Relaxed structures: amorphous Si50Y23P21Ba6 oxide

A learned potential made each cell by melting and quenching, and DFT then relaxed it at 0 K.

A cell of the glass, with its volume free (Ba2O64P7Si17Y7), relaxed in r2SCAN+rVV10:
97
Lattice="11.1819 0 0 0 11.1819 0 0 0 11.1819" pbc="T T T"
O 2.039 0.113 0.007
O 8.713 5.354 0.08
O 5.634 10.907 0.072
P 10.2 5.302 0.17
O 9.548 10.66 0.277
O 6.049 6.084 0.398
O 1.782 7.014 0.759
O 4.53 8.735 0.836
O 3.709 2.991 0.957
Ba 1.172 2.81 1.079
O 8.949 1.813 1.155
Y 3.952 6.684 1.222
O 8.06 8.175 1.16
Y 0.503 10.178 1.273
O 10.828 5.253 1.554
O 10.579 8.468 2.085
O 10.998 0.78 2.313
O 5.794 2.318 2.291
Si 4.422 3.137 2.392
Si 8.999 8.267 2.415
Si 9.614 1.5 2.686
O 4.685 4.77 2.706
O 1.999 10.119 2.727
O 4.512 11.161 2.911
Y 0.508 6.757 3.017
O 2.708 7.015 3.154
O 10.169 2.987 3.287
O 9.114 6.835 3.314
O 3.273 2.755 3.49
O 8.481 9.335 3.544
O 8.479 0.974 3.62
Si 3.229 10.56 3.633
Y 6.377 0.53 3.788
O 6.99 5.324 3.939
Si 5.394 5.444 4.019
O 5.029 7.022 4.048
O 0.535 4.729 4.142
Si 3.536 7.667 4.362
P 11.089 3.422 4.456
Si 8.144 6.318 4.5
O 3.702 9.245 4.502
O 0.972 2.316 4.64
O 2.797 0.492 4.821
Si 2.6 2.07 4.793
O 0.577 7.643 4.994
Si 7.939 9.183 5.072
O 7.451 7.59 5.24
O 4.807 4.766 5.347
O 6.671 10.104 5.315
O 5.914 1.788 5.558
O 8.984 5.52 5.596
O 10.272 3.339 5.768
O 3.064 7.198 5.851
O 3.093 2.89 6.099
O 9.103 9.325 6.198
O 7.636 3.385 6.31
Si 1.447 7.335 6.269
Si 9.055 4.215 6.517
Si 4.102 4.044 6.607
P 6.462 2.493 6.747
O 1.081 5.911 6.966
O 5.371 3.366 7.403
Ba 5.623 7.959 7.439
O 1.487 8.504 7.433
O 3.491 5.121 7.619
O 9.516 1.437 7.769
Si 9.036 9.274 7.825
O 6.858 1.578 7.922
O 9.396 4.41 8.026
Si 1.932 5.201 8.169
O 7.986 10.453 8.288
Si 8.243 0.838 8.45
O 8.416 7.942 8.444
O 10.516 9.742 8.351
O 1.49 3.714 8.466
Si 0.878 9.416 8.596
O 1.823 10.786 8.748
Y 10.748 2.929 8.763
O 6.127 6.014 9.127
O 1.79 6.282 9.37
O 3.686 1.173 9.631
O 3.761 9.859 9.92
P 2.828 11.158 9.912
O 5.971 8.753 9.956
O 8.186 1.19 10.102
O 0.986 8.714 10.085
O 5.913 3.824 10.341
P 5.5 5.293 10.34
O 10.662 1.489 10.513
O 3.988 5.481 10.512
Si 1.068 7.123 10.519
Y 7.745 7.215 10.465
O 10.844 4.161 10.583
O 10.664 6.672 10.645
P 5.077 9.559 10.876
P 9.382 0.923 11.114
Y 5.333 1.918 11.11

A cell of the glass, with its volume free (Ba2O67P7Si17Y9), relaxed in r2SCAN+rVV10:
102
Lattice="11.0058 0 0 0 11.0058 0 0 0 11.0058" pbc="T T T"
Si 6.322 5.362 0.049
O 3.161 7.956 0.187
O 9.759 6.443 0.398
P 1.963 6.973 0.547
O 0.365 4.032 0.634
O 5.199 6.29 0.722
O 7.656 5.321 0.935
O 0.844 7.978 0.856
P 0.349 2.617 1.122
O 6.172 0.861 1.157
Si 5.721 10.302 1.157
O 9.185 9.559 1.337
Y 2.051 9.896 1.386
P 8.843 6.086 1.54
O 1.628 2.047 1.634
O 2.489 6.146 1.721
O 4.242 9.951 1.674
O 10.24 2.509 2.243
O 7.607 2.917 2.239
Y 4.392 7.629 2.222
O 6.662 9.444 2.207
Si 6.94 1.465 2.448
O 8.422 7.227 2.392
O 9.433 4.97 2.484
Si 8.251 9.868 2.561
O 0.466 10.565 2.671
O 8.139 0.476 2.863
Si 9.011 3.423 2.87
O 2.462 8.41 3.108
Ba 2.41 3.91 3.454
O 5.759 1.44 3.599
O 0.011 7.064 3.73
Si 1.298 7.887 4.131
O 8.563 9.324 4.137
P 0.704 10.818 4.134
O 7.06 5.812 4.18
O 2.006 0.605 4.315
O 4.963 7.146 4.301
O 8.871 3.407 4.454
O 4.793 4.665 4.495
Y 9.001 7.026 4.584
P 5.698 5.867 4.808
O 0.912 9.359 4.828
O 10.568 0.347 4.944
P 5.653 0.916 5.069
O 6.567 10.652 5.091
O 3.407 2.503 5.213
O 4.304 0.262 5.34
O 2.066 7.012 5.319
Si 7.813 9.72 5.583
Si 2.731 1.127 5.936
Si 9.213 3.978 5.948
O 10.836 4.007 5.909
O 6.095 1.986 6.001
O 7.283 8.298 6.112
Ba 4.124 8.829 6.216
O 8.709 5.488 6.278
O 1.302 1.955 6.441
O 5.767 5.843 6.385
O 9.987 8.15 6.363
O 2.239 4.556 6.469
Y 4.626 3.614 6.588
Si 1.998 6.169 6.724
O 2.252 10.693 6.714
O 8.566 10.594 6.762
Si 0.997 3.446 6.911
Y 0.116 10.37 6.925
O 8.615 2.927 7.001
O 3.615 1.66 7.509
O 0.555 6.279 7.459
O 3.15 6.796 7.61
Si 10.546 7.54 7.737
Y 7.393 6.768 7.758
O 6.32 10.551 8.151
Si 7.945 10.745 8.328
Si 8.062 2.795 8.526
O 6.423 3.11 8.481
O 0.694 3.614 8.451
O 0.275 8.735 8.532
O 5.308 8.19 8.609
O 10.818 0.644 8.681
O 9.465 6.868 8.77
O 8.178 1.22 8.913
O 4.216 4.303 8.864
Si 3.506 0.997 8.964
O 3.913 10.423 9.113
O 8.532 9.554 9.196
Si 5.386 9.694 9.174
O 8.811 3.823 9.483
Y 4.082 6.492 9.498
Si 5.221 3.263 9.598
O 6.459 5.936 9.551
O 2.045 1.182 9.74
Y 10.653 4.956 9.7
P 0.58 0.72 9.942
O 4.53 1.829 9.912
O 1.713 6.152 10.288
Y 10 8.682 10.568
O 5.942 9.705 10.684
O 0.635 10.423 10.725
O 10.84 1.746 10.887
O 5.798 3.82 11.002

A cell of the glass, with its volume free (Ba2O64P7Si17Y7), relaxed in r2SCAN+rVV10:
97
Lattice="11.3003 0 0 0 11.3003 0 0 0 11.3003" pbc="T T T"
O 6.828 9.875 0.147
O 6.401 2.027 0.301
O 10.203 4.514 0.261
Ba 9.246 10.996 0.641
O 3.789 10.065 0.678
O 2.396 7.297 0.819
O 4.962 7.343 0.981
O 0.496 0.076 1.107
O 8.158 3.602 1.219
O 1.233 4.574 1.385
Y 1.554 9.335 1.399
P 7.033 2.535 1.55
P 3.635 7.145 1.676
Y 5.536 9.344 1.811
O 7.636 1.446 2.417
O 6.037 3.389 2.382
O 3.674 5.764 2.423
Si 0.771 0.73 2.524
O 0.944 2.319 2.64
O 3.507 8.285 2.749
O 11.179 8.748 2.658
Si 0.919 3.91 2.819
O 7.615 10.002 2.895
O 2.184 11.254 2.969
O 4.039 1.8 3.054
O 10.797 4.466 3.358
O 10.809 0.343 3.488
Si 5.123 2.837 3.624
O 6.238 8.081 3.66
O 4.826 10.673 3.688
Si 3.569 0.392 3.766
O 8.764 7.985 3.802
O 2.017 4.381 3.88
Si 3.353 5.276 3.966
Si 10.416 8.329 3.982
P 7.503 8.865 3.987
Y 7.29 0.386 4.435
O 4.476 4.119 4.359
O 10.942 6.905 4.57
Si 10.528 5.354 4.684
O 6.052 2.195 4.781
O 8.911 5.197 4.891
O 3.38 6.422 5.02
Y 4.201 8.374 5.032
Si 10.527 11.165 5.03
O 10.383 9.544 5.06
O 3.105 0.738 5.297
O 2.398 9.539 5.29
O 7.363 9.616 5.294
O 6.521 5.682 5.374
O 9.184 0.628 5.516
O 0.553 0.226 5.891
O 0.008 4.669 5.906
P 7.89 5.656 5.982
Si 2.082 10.927 5.981
Y 5.719 3.8 6.456
O 8.411 6.879 6.714
O 7.826 4.529 7.081
O 4.846 8.295 7.057
Si 0.385 4.667 7.469
O 2.343 10.874 7.581
O 1.216 3.317 7.798
O 4.405 4.882 7.778
O 1.368 5.92 7.814
O 6.268 2.352 7.892
Ba 8.885 1.94 8.083
O 10.341 4.718 8.347
Si 5.285 8.251 8.558
Y 8.771 6.075 8.74
O 0.044 9.971 8.798
Si 1.361 10.983 8.839
O 6.622 9.104 8.916
O 0.662 1.122 8.997
O 5.666 6.664 9.045
Si 1.589 2.478 9.139
P 4.634 5.466 9.151
O 10.124 7.785 9.163
O 3.128 2.154 9.286
Si 1.759 6.453 9.276
O 1.374 8.033 9.31
O 7.795 0.149 9.55
O 3.309 6.151 9.617
P 11.261 8.643 9.637
O 4.13 8.767 9.596
Y 5.223 2.212 9.687
Si 6.675 10.399 9.928
O 5.1 11.125 9.872
O 8.164 4.411 10.135
O 5.094 4.455 10.15
O 2.302 10.62 10.098
O 0.81 5.817 10.401
Si 3.836 10.15 10.379
O 0.979 3.21 10.454
O 9.373 2.258 10.769
P 8.982 3.647 11.145
O 11.193 8.992 11.098
Si 0.525 4.505 11.258

A cell of the glass, with its volume free (Ba2O68P8Si17Y8), relaxed in r2SCAN+rVV10:
103
Lattice="11.1494 0 0 0 11.1494 0 0 0 11.1494" pbc="T T T"
Si 4.772 4.791 0.136
Si 11.018 1.88 0.194
O 3.447 3.956 0.297
O 5.907 10.278 0.395
O 7.389 6.241 0.592
Si 9.095 3.897 0.787
Y 0.472 6.392 0.843
Si 6.607 0.533 0.919
O 9.718 2.439 1.037
O 9.786 9.575 1.07
O 2.946 10.558 1.137
O 10.124 4.975 1.313
O 5.354 1.465 1.391
O 0.589 1.145 1.494
O 5.468 5.049 1.684
P 6.965 5.397 1.737
O 7.774 4.061 1.819
O 7.663 0.325 2.112
O 1.938 7.708 2.068
Y 4.048 9.295 2.449
P 10.077 9.056 2.487
O 10.094 7.576 2.614
O 0.277 9.703 2.912
P 0.284 1.507 2.967
Si 4.789 1.589 2.991
O 3.468 2.449 3.126
O 1.54 5.486 3.111
O 7.297 6.056 3.106
O 5.881 8.383 3.245
O 9.995 1.033 3.302
O 0.475 2.942 3.279
Si 8.584 0.192 3.405
P 1.936 6.934 3.404
O 9.038 9.747 3.455
O 4.791 0.03 3.563
O 6.047 2.371 3.717
O 1.255 0.693 3.835
O 3.469 7.092 3.77
Ba 9.876 4.726 3.978
Si 6.574 7.227 4.039
O 2.74 9.706 4.141
Si 1.241 10.214 4.141
O 1.052 7.491 4.507
Y 2.362 3.665 4.636
O 7.882 0.754 4.721
Si 6.964 2.097 5.013
O 5.617 6.316 5.017
O 7.815 7.546 5.079
O 7.842 3.401 5.342
Si 4.014 6.703 5.333
O 0.483 10.08 5.56
O 3.196 5.413 5.703
Y 4.45 10.245 5.723
O 0.454 3.971 5.852
O 3.594 2.462 5.996
O 6.581 9.517 6.111
O 5.912 1.57 6.215
O 4.003 8.051 6.197
Y 10.932 7.808 6.363
P 7.599 8.464 6.438
Y 7.268 5.189 6.577
O 9.595 5.541 6.566
O 5.472 3.967 6.801
O 9.004 8.89 6.757
P 4.821 2.602 6.859
O 2.747 10.832 6.865
Si 11.055 4.897 7.045
Si 1.244 10.357 7.074
O 0.8 6.2 7.341
O 7.079 7.409 7.432
O 1.069 8.875 7.656
O 0.223 0.245 7.813
O 4.592 2.111 8.266
O 8.734 0.361 8.411
O 10.967 4.094 8.541
O 7.29 2.494 8.664
O 7.118 5.16 8.733
Ba 2.839 7.298 8.687
Si 10.236 0.05 8.939
O 2.219 3.497 8.886
O 6.23 11.064 8.924
Si 7.449 0.956 9.169
P 1.016 4.106 9.543
O 5.121 8.692 9.487
Si 7.166 3.815 9.598
O 10.325 9.766 9.626
Y 6.691 7.175 9.741
Si 5.368 10.167 9.964
O 3.946 11.018 10.049
O 10.387 1.123 10.126
Y 3.549 2.257 10.128
O 1.253 5.483 10.127
O 8.013 8.737 10.349
O 2.06 9.323 10.293
O 8.537 3.949 10.448
O 1.83 0.782 10.499
O 5.832 3.705 10.545
O 4.786 6.172 10.494
Si 9.564 8.809 10.677
O 7.447 1.118 10.81
O 0.621 3.224 10.79
O 10.36 7.444 10.76
P 2.56 10.616 10.814

A cell of the glass, with its volume free (Ba2O67P7Si17Y9), relaxed in r2SCAN+rVV10:
102
Lattice="11.2808 0 0 0 11.2808 0 0 0 11.2808" pbc="T T T"
Y 0.422 3.781 0.015
O 10.123 10.559 0.012
O 3.212 6.529 0.163
O 4.194 9.832 0.478
O 7.205 6.172 0.625
O 10.025 2.429 0.666
Si 2.723 10.636 0.658
O 3.095 0.963 0.921
O 9.865 7.025 0.867
Y 5.238 7.572 1.005
O 2.523 3.458 1.189
Y 6.377 4.142 1.427
O 0.654 5.406 1.544
P 3.354 2.27 1.682
O 4.839 2.563 1.666
O 1.716 10.05 1.693
O 8.223 1.242 1.834
P 9.669 1.731 2.003
Y 10.835 9.791 1.992
O 5.051 5.71 2.11
Si 10.749 6.372 2.087
O 6.455 8.77 2.287
O 10.682 0.702 2.387
Y 2.757 5.66 2.412
O 3.541 7.852 2.629
O 0.088 7.64 2.839
O 8.875 8.993 2.765
O 9.717 5.418 2.906
O 9.7 2.822 3.128
O 2.893 2.001 3.15
P 7.551 8.527 3.327
O 7.4 4.164 3.379
Si 9 4.196 3.654
O 7.554 7.049 3.81
Ba 6.514 0.377 3.874
O 4.361 9.937 3.928
O 4.075 4.291 3.988
P 3.832 8.51 4.021
O 1.535 5.731 4.321
O 0.053 10.033 4.283
Y 5.807 5.682 4.357
Si 3.548 2.853 4.484
O 7.23 9.279 4.642
O 9.12 0.033 4.736
O 4.772 7.525 4.737
O 2.511 8.606 4.809
Y 0.48 7.805 5.045
O 4.484 1.764 5.134
O 9.333 4.171 5.244
O 2.147 3.207 5.291
P 10.204 10.463 5.258
Ba 2.464 11.205 5.328
Si 1.674 4.749 5.586
O 9.964 6.515 5.59
O 9.824 9.148 5.958
Y 8.046 7.774 6.113
O 0.221 4.651 6.329
P 10.023 5.141 6.272
O 6.959 5.775 6.275
O 11.117 11.231 6.348
O 2.731 5.443 6.604
O 9.322 1.693 6.909
O 7.209 3.207 6.998
O 0.855 7.621 7.176
O 5.039 4.55 7.383
Si 6.661 4.677 7.419
Si 10.674 1.056 7.477
O 0.617 2.093 7.556
O 9.386 5.124 7.593
Si 3.541 4.82 7.841
Si 8.091 2.152 7.852
O 7.101 8.359 7.906
O 2.194 9.735 7.998
O 2.776 0.923 8.275
O 2.811 3.479 8.284
Si 1.169 8.5 8.424
O 7.303 1.047 8.645
Si 1.854 2.235 8.622
O 10.431 0.335 8.911
O 7.093 4.951 8.972
Si 2.927 10.779 9.011
O 8.934 2.928 9.096
O 3.599 5.896 9.088
O 11.128 9.078 9.184
O 4.503 10.514 9.254
Si 7.547 8.677 9.378
O 8.532 9.985 9.444
O 2.04 7.761 9.643
Si 10.145 10.222 9.736
Si 8.137 4.098 9.888
O 8.452 7.512 10.027
O 1.294 2.315 10.091
O 1.357 5.39 10.086
P 2.495 6.358 10.108
O 6.229 8.894 10.41
O 2.142 10.689 10.417
O 9.239 5.046 10.643
Si 5.347 10.296 10.63
Y 8.114 1.039 10.699
O 7.302 3.241 10.983
O 6.255 0.158 11.202
Si 8.645 6.484 11.234

A cell of the glass, with its volume free (Ba2O64P7Si17Y7), relaxed in r2SCAN+rVV10:
97
Lattice="11.0876 0 0 0 11.0876 0 0 0 11.0876" pbc="T T T"
O 2.73 2.524 0.05
O 11.01 10.551 0.276
Si 3.768 9.897 0.548
O 5.024 10.851 0.744
O 7.497 2.581 0.752
O 5.017 4.071 0.806
Y 5.079 1.932 1.018
O 2.46 10.738 1.033
O 10.816 6.277 1.337
O 9.717 3.929 1.464
O 1.294 4.112 1.518
O 3.824 8.582 1.474
Si 0.953 11.001 1.467
Si 2.015 2.645 1.553
Ba 7.594 10.397 1.566
O 0.842 1.525 1.693
Si 8.144 3.695 1.69
O 7.312 5.104 1.774
O 6.486 8.336 1.825
O 4.741 6.325 1.911
Si 10.98 4.784 1.982
Si 5.626 4.992 1.952
Si 5.066 7.872 2.295
O 3.259 2.485 2.549
O 0.618 10.181 2.79
O 6.183 1.501 2.986
O 8.068 3.205 3.3
O 5.592 4.439 3.476
O 9.327 9.52 3.498
O 11.006 4.817 3.608
O 4.849 7.929 3.949
P 7.278 1.957 3.965
Si 10.908 9.501 4.012
O 8.353 0.939 4.219
O 6.764 9.617 4.22
O 8.114 7.28 4.349
Y 7.498 5.278 4.526
O 0.183 8.037 4.513
Si 8.206 8.87 4.501
Y 4.357 2.808 4.566
O 10.703 2.75 5.06
P 10.84 4.245 5.067
Si 5.591 8.834 5.07
O 6.608 2.509 5.193
O 11.06 10.399 5.382
O 9.614 4.949 5.622
O 3.473 1.166 5.67
O 4.575 9.865 5.735
O 1.087 4.648 5.802
Y 9.756 0.876 6.008
O 8.5 9.447 6.02
O 4.527 4.302 6.058
O 6.374 8.038 6.296
O 2.077 6.973 6.413
O 7.136 4.971 6.606
Y 0.253 8.27 6.619
Si 3.867 11.023 6.589
P 1.544 5.698 7.036
Si 5.692 4.431 7.106
Si 7.761 8.332 7.198
O 9.257 7.634 7.301
O 2.684 10.202 7.447
O 0.168 6.127 7.58
O 4.852 0.486 7.798
O 8.279 0.723 7.843
O 11.008 1.282 7.784
O 5.981 2.952 7.817
O 2.395 4.978 7.996
Y 9.138 5.534 7.957
O 9.66 3.349 8.192
O 7.363 9.499 8.333
O 5.304 5.449 8.375
O 7.314 6.997 8.436
Si 4.93 1.92 8.531
O 3.447 2.587 8.641
P 10.6 2.301 8.827
P 8.182 10.678 8.864
Si 2.346 10.173 9.028
O 0.916 9.337 9.109
O 9.615 10.063 9.1
O 0.861 2.97 9.333
P 6.482 6.022 9.291
O 2.015 0.58 9.547
O 7.43 4.805 9.495
Si 2.245 2.159 9.61
Y 7.739 2.507 9.612
O 5.589 1.846 9.981
O 9.856 1.799 10.042
O 3.417 9.511 10.049
O 7.645 0.125 10.149
O 9.962 5.794 10.095
Si 10.747 9.54 10.143
Ba 3.409 5.668 10.41
O 5.843 6.619 10.476
O 1.199 6.829 10.491
O 10.224 8.159 10.84
P 10.861 6.692 10.877
